Relaxed surfaces of Mg2Lu3Ge2GaO12 (P1)

Miller indices refer to the conventional cell with roughly a = 5.1 Å, b = 5.3 Å, c = 7.4 Å, alpha = 90.0°, beta = 90.2°, gamma = 90.0°. A slab's termination, or an adsorbate's site, needn't be the most stable one. Unless it was free, the lattice is the bulk crystal's, which may come from another functional.

A (1-12) slab (4 Ga, 8 Ge, 12 Lu, 8 Mg and 48 O atoms), relaxed in r2SCAN with the first 32 atoms held:
80
Lattice="7.4147 0 0 0.3897 10.5696 0 0 0 25.316" pbc="T T F"
O 7.646 9.334 10.756
O 3.627 4.562 11.247
Lu 4.091 6.728 11.229
O 7.39 3.322 11.284
Mg 7.63 6.705 11.275
Ge 1.976 9.165 11.317
Mg 5.731 9.168 11.301
Lu 6.923 1.12 11.436
Ge 1.827 3.949 11.357
Ga 5.477 3.928 11.376
Lu 3.364 1.028 11.539
O 3.766 9.16 11.883
O 1.381 0.333 12.26
O 5.05 2.23 12.328
O 1.227 5.365 12.371
O 6.072 7.473 12.415
O 1.516 8.261 12.901
O 6.233 10.383 12.931
O 2.171 2.957 12.963
O 5.645 4.783 13.123
O 3.762 6.673 13.397
O 3.506 0.661 13.925
O 7.157 1.901 13.888
Mg 3.746 4.044 13.915
Lu 0.207 4.067 13.87
Mg 1.847 6.507 13.942
Ga 1.593 1.267 14.017
Ge 5.357 1.288 13.998
Ge 5.506 6.504 13.958
Lu 3.428 9.029 14.077
Lu 7.284 8.937 14.179
O 7.296 6.499 14.523
O 6.089 5.078 7.726
O 1.605 3.083 7.757
O 2.258 8.323 7.859
O 5.842 9.992 7.927
O 3.796 1.553 8.07
Mg 3.961 9.198 8.524
Lu 0.406 9.285 8.589
Mg 1.866 1.371 8.673
Lu 3.397 3.762 8.72
O 3.79 5.96 8.74
Ge 5.329 1.038 8.761
Lu 7.331 3.723 8.798
Ge 5.721 6.38 8.83
Ga 2.011 6.739 8.818
O 7.43 7.169 8.821
O 7.198 1.172 8.959
O 5.335 2.924 9.599
O 5.082 7.953 9.649
O 1.496 4.963 9.697
O 2.556 10.21 9.769
O 2.343 2.489 10.331
O 5.047 0.332 10.397
O 6.005 5.593 10.475
O 2.117 7.459 10.594
O 5.285 8.2 14.845
O 1.614 10.158 14.938
O 4.699 2.669 14.991
O 2.216 4.854 14.972
O 5.732 0.191 15.588
O 5.089 5.552 15.597
O 2.418 7.793 15.798
O 1.696 2.211 15.971
O 7.318 4.131 16.148
Mg 5.419 3.705 16.516
Ge 1.732 4.015 16.516
O 7.449 8.571 16.477
Ga 5.473 8.994 16.586
Ge 1.841 9.39 16.597
Lu 3.808 1.457 16.65
Lu 7.054 6.409 16.692
O 3.771 9.846 16.653
Mg 7.153 1.2 16.834
Lu 3.517 6.249 16.89
O 3.43 3.878 17.182
O 1.483 5.589 17.512
O 5.577 2.069 17.555
O 5.224 7.401 17.582
O 1.383 10.559 17.754

A (11-2) slab (4 Ga, 8 Ge, 12 Lu, 8 Mg and 48 O atoms), relaxed in r2SCAN with the first 32 atoms held:
80
Lattice="7.5063 0 0 0.3564 10.5263 0 0 0 25.4381" pbc="T T F"
O 0.526 9.229 10.852
Lu 7.484 1.034 11.241
Lu 3.6 1.149 11.345
Ga 5.87 3.932 11.402
Ge 2.148 3.972 11.441
O 0.332 4.589 11.434
O 3.976 3.325 11.531
Mg 0.506 6.717 11.524
Ge 2.303 9.149 11.464
Mg 6.072 9.176 11.503
Lu 4.315 6.822 11.652
O 4.103 9.198 12.096
O 2.745 5.476 12.445
O 6.338 7.372 12.412
O 1.63 0.182 12.46
O 6.434 2.416 12.58
O 1.677 7.992 12.858
O 6.664 10.321 13.03
O 1.876 3.055 13.064
O 5.596 4.947 13.114
O 4.098 1.32 13.472
Lu 3.906 3.652 13.86
Lu 7.528 3.767 13.964
Ga 2.292 6.55 14.022
Ge 5.875 1.241 14.083
Mg 2.138 1.268 14.122
Ge 6.076 6.59 14.06
O 4.26 7.207 14.053
Mg 4.434 9.335 14.143
O 0.398 5.943 14.151
Lu 0.737 9.44 14.271
O 0.168 1.289 14.715
O 1.433 2.798 7.721
O 1.918 8.439 7.898
O 5.663 10.169 7.933
O 5.965 4.758 8.005
O 4.184 6.76 8.132
Lu 3.918 8.909 8.553
Lu 7.605 9.017 8.715
Ga 1.974 1.505 8.811
O 4.032 1.997 8.823
Mg 2.222 6.636 8.786
O 7.49 0.681 8.923
Ge 5.636 1.118 8.923
Lu 0.33 4.056 8.927
Ge 5.779 6.32 8.875
Mg 4.229 3.998 8.963
O 7.65 6.513 9.12
O 2.419 4.774 9.706
O 5.66 8.031 9.757
O 2.888 10.428 9.81
O 6.34 2.753 9.871
O 5.206 5.378 10.353
O 2.746 7.72 10.413
O 5.43 0.379 10.562
O 1.692 2.336 10.561
O 2.763 10.025 14.922
O 5.573 2.801 15.026
O 6.599 8.111 14.958
O 2.982 5.15 15.147
O 5.19 0.007 15.557
O 2.697 2.57 15.594
O 5.839 5.594 15.703
O 1.983 7.675 15.707
O 0.556 4.047 16.32
Lu 0.345 6.416 16.522
Ge 2.407 4.133 16.586
Ga 6.18 9.011 16.623
Ge 2.486 9.473 16.605
O 0.583 9.683 16.608
Lu 4.063 6.57 16.664
Mg 6.05 3.716 16.761
Mg 0.319 1.186 16.855
Lu 4.199 1.57 16.916
O 4.053 8.703 17.016
O 4.047 3.793 17.341
O 2.27 0.518 17.459
O 2.198 5.678 17.549
O 6.184 1.917 17.568
O 6.297 7.467 17.585

A (001) slab (2 Ga, 4 Ge, 6 Lu, 4 Mg and 24 O atoms), relaxed in r2SCAN with the first 14 atoms held:
40
Lattice="5.1494 0 0 -0.0663 5.3982 0 0 0 28.8537" pbc="T T F"
O 1.055 1.094 12.826
O 1.559 3.834 12.854
Ge 2.608 0.053 13.347
Ga -0.018 2.691 13.346
O 3.469 1.715 13.701
O 4.114 4.444 13.789
O 1.919 5.214 15.065
Mg 0.037 0.261 15.23
O 0.551 2.386 15.189
Lu 2.659 3.116 15.214
O 4.24 4.348 16.58
O 3.573 1.802 16.714
Mg 2.625 0.064 16.984
Ge -0.005 2.719 16.993
O 1.945 5.114 7.601
O 0.417 2.325 7.758
Lu 2.391 3.134 7.895
Mg 0.27 0.351 8.159
O 4.208 4.329 9.048
O 3.474 1.808 9.287
Mg 2.647 0.039 9.532
Ge 5.05 2.71 9.528
O 1.484 3.692 9.925
O 0.881 1.099 10.02
Lu 2.439 2.335 11.437
O 4.555 2.939 11.407
O 3.151 0.2 11.534
Lu 0.042 5.058 11.495
O 1.525 3.739 17.381
O 0.97 1.177 17.467
O 4.534 2.998 18.84
O 3.286 0.288 18.938
Lu 2.388 2.361 18.943
Lu 0.2 5.081 18.947
O 0.948 1.289 20.269
O 1.712 4.031 20.318
Ga 4.843 2.521 20.745
Ge 2.936 5.253 20.694
O 4.355 4.285 21.144
O 3.356 1.5 21.268

A (-112) slab (4 Ga, 8 Ge, 12 Lu, 8 Mg and 48 O atoms), relaxed in r2SCAN with the first 32 atoms held:
80
Lattice="7.4147 0 0 -0.3194 10.5631 0 0 0 26.072" pbc="T T F"
O 3.591 1.237 11.073
Lu 0.171 3.863 11.55
Mg 3.711 3.909 11.573
O -0.158 6.031 11.59
Ge 1.792 1.351 11.686
Ga 5.442 1.37 11.706
Ge 1.586 6.593 11.755
Mg 5.341 6.577 11.751
O 3.376 7.159 11.755
Lu 3.038 9.354 11.871
Lu 6.894 9.457 11.963
O 7.355 1.283 12.313
O 1.127 8.184 12.647
O 2.136 2.964 12.666
O 4.911 10.183 12.652
O 4.722 5.015 12.905
O 2.278 0.294 13.167
O 5.015 2.334 13.398
O 5.682 7.703 13.439
O 1.725 5.77 13.481
O 7.122 3.896 13.716
Lu 3.702 6.522 14.192
Mg -0.174 6.568 14.215
O 3.372 8.69 14.232
Ga 1.558 4.03 14.349
Ge 5.322 4.01 14.328
Mg 1.457 9.237 14.394
Ge 5.117 9.253 14.397
O 6.906 9.818 14.398
Lu 6.888 1.45 14.514
Lu 3.329 1.553 14.605
O 3.471 3.942 14.955
O 5.029 10.452 7.646
O 5.132 7.64 8.147
O 1.964 0.725 8.255
O 5.946 2.441 8.257
O -0.061 8.918 8.51
Lu 4.077 1.169 8.754
Mg 0.028 1.289 8.837
Ge 5.57 9.291 8.803
O 3.705 3.464 8.924
O -0.106 4.583 9.093
Ga 1.519 9.659 9.089
Mg 1.83 3.873 9.216
Ge 5.515 3.853 9.202
Lu 6.913 6.762 9.272
Lu 3.584 7.078 9.489
O 3.318 9.267 9.58
O 5.05 5.523 9.921
O 1.468 7.349 9.966
O 6.134 0.237 10.114
O 1.124 2.359 10.267
O 5.725 8.169 10.566
O 5.596 3.153 10.925
O 2.16 4.988 10.85
O 1.171 10.241 10.866
O 5.642 5.661 15.202
O 4.994 0.29 15.309
O 1.337 2.215 15.285
O 0.907 7.665 15.507
O 5.929 2.976 15.884
O 1.102 4.961 15.952
O 1.779 10.361 16.14
O 5.17 8.456 16.255
O 3.269 6.615 16.42
Mg 3.14 8.809 16.553
Ge 1.517 1.41 16.945
Mg 5.306 1.396 16.932
Ga 5.169 6.465 16.882
Lu -0.127 9.037 16.853
O 3.381 1.886 17.041
O 7.209 0.646 17.09
Ge 1.414 6.685 17.114
Lu 3.005 4.148 17.24
Lu 7.112 4.363 17.468
O 6.909 6.773 17.532
O 4.96 4.849 17.852
O 1.71 8.301 17.857
O 1.149 2.8 17.977
O 1.608 5.401 18.331

A (001) slab (4 Ga, 8 Ge, 12 Lu, 8 Mg and 48 O atoms), relaxed in r2SCAN with the first 32 atoms held:
80
Lattice="5.3986 0 0 0.1266 10.298 0 0 0 30.2952" pbc="T T F"
O 1.145 4.081 12.826
O 1.208 9.23 12.826
O 3.878 3.543 12.854
O 3.941 8.692 12.854
Ge 0.084 2.54 13.347
Ga 2.755 5.134 13.346
Ge 0.148 7.689 13.347
Ga 2.818 10.283 13.346
O 1.735 1.659 13.701
O 1.799 6.808 13.701
O 4.457 0.981 13.789
O 4.52 6.13 13.789
O 5.253 3.166 15.065
O 5.317 8.315 15.065
Lu 3.146 2.452 15.214
O 2.442 4.569 15.189
Mg 0.324 5.108 15.23
Lu 3.21 7.601 15.214
O 2.506 9.718 15.189
Mg 0.387 10.257 15.23
O 4.359 0.856 16.58
O 4.422 6.005 16.58
O 1.822 1.554 16.714
O 1.885 6.703 16.714
Mg 0.095 2.523 16.984
Ge 2.782 5.121 16.993
Mg 0.159 7.672 16.984
Ge 2.846 10.27 16.993
O 3.791 3.589 17.391
O 3.854 8.738 17.391
O 1.231 4.176 17.481
O 1.294 9.325 17.481
O 5.184 8.256 7.568
O 2.44 9.802 7.71
Lu 3.214 7.822 7.891
Mg 0.489 9.948 8.154
O 4.231 6.03 9.058
O 4.454 0.83 9.153
O 1.85 6.681 9.242
Ge 2.758 0.141 9.35
O 1.755 1.602 9.361
Mg 0.115 7.517 9.422
Mg 5.4 2.541 9.534
Ge 2.769 5.203 9.739
O 3.79 8.78 9.876
O 1.273 4.173 10.007
O 1.215 9.275 9.979
O 3.843 3.702 10.054
Lu 2.392 2.595 11.325
Lu 2.412 7.921 11.337
Lu 5.186 10.171 11.336
Lu 5.158 5.01 11.391
O 2.948 0.502 11.469
O 3.015 5.775 11.509
O 0.212 1.995 11.577
O 0.292 7.123 11.554
Lu 2.492 7.8 18.794
Lu 5.226 10.166 18.809
O 2.963 0.549 18.867
Lu 2.379 2.706 18.853
Lu 5.12 4.933 18.852
O 0.334 7.06 18.936
O 0.256 1.927 19.046
O 3.028 5.706 19.017
O 1.068 3.983 20.334
O 4.061 8.694 20.306
O 1.284 9.176 20.283
O 3.834 3.497 20.363
Ge 0.146 7.618 20.639
Ga 2.712 0 20.666
Ge 0.084 2.375 20.864
Ga 2.891 5.474 20.973
O 4.274 0.977 21.286
O 1.698 1.506 21.277
O 4.6 6.17 21.295
O 1.602 6.823 21.341
Mg 0.572 4.952 22.129
Lu 3.143 2.747 22.342
O 5.247 3.124 22.554
O 2.466 4.664 22.61
